Relaxed structures: NiGe2

The crystal structure of NiGe2 was changed from C2/m to MoSi2 type or AlB2 type. The composition was held, and the atoms and the lattice relaxed within each structure's symmetry.

NiGe2 (I4/mmm), unstable to distortion according to a learned potential, relaxed in r2SCAN (VASP):
{"group": "I4/mmm", "cell": {"a": 3.407, "c": 7.638}, "sites": [["Ge", "4e", 0, 0, 0.3355], ["Ni", "2a", 0, 0, 0]]}

NiGe2 (I4/mmm), unstable to distortion according to a learned potential, relaxed in PBEsol (VASP):
{"group": "I4/mmm", "cell": {"a": 3.346, "c": 7.806}, "sites": [["Ge", "4e", 0, 0, 0.3377], ["Ni", "2a", 0, 0, 0]]}
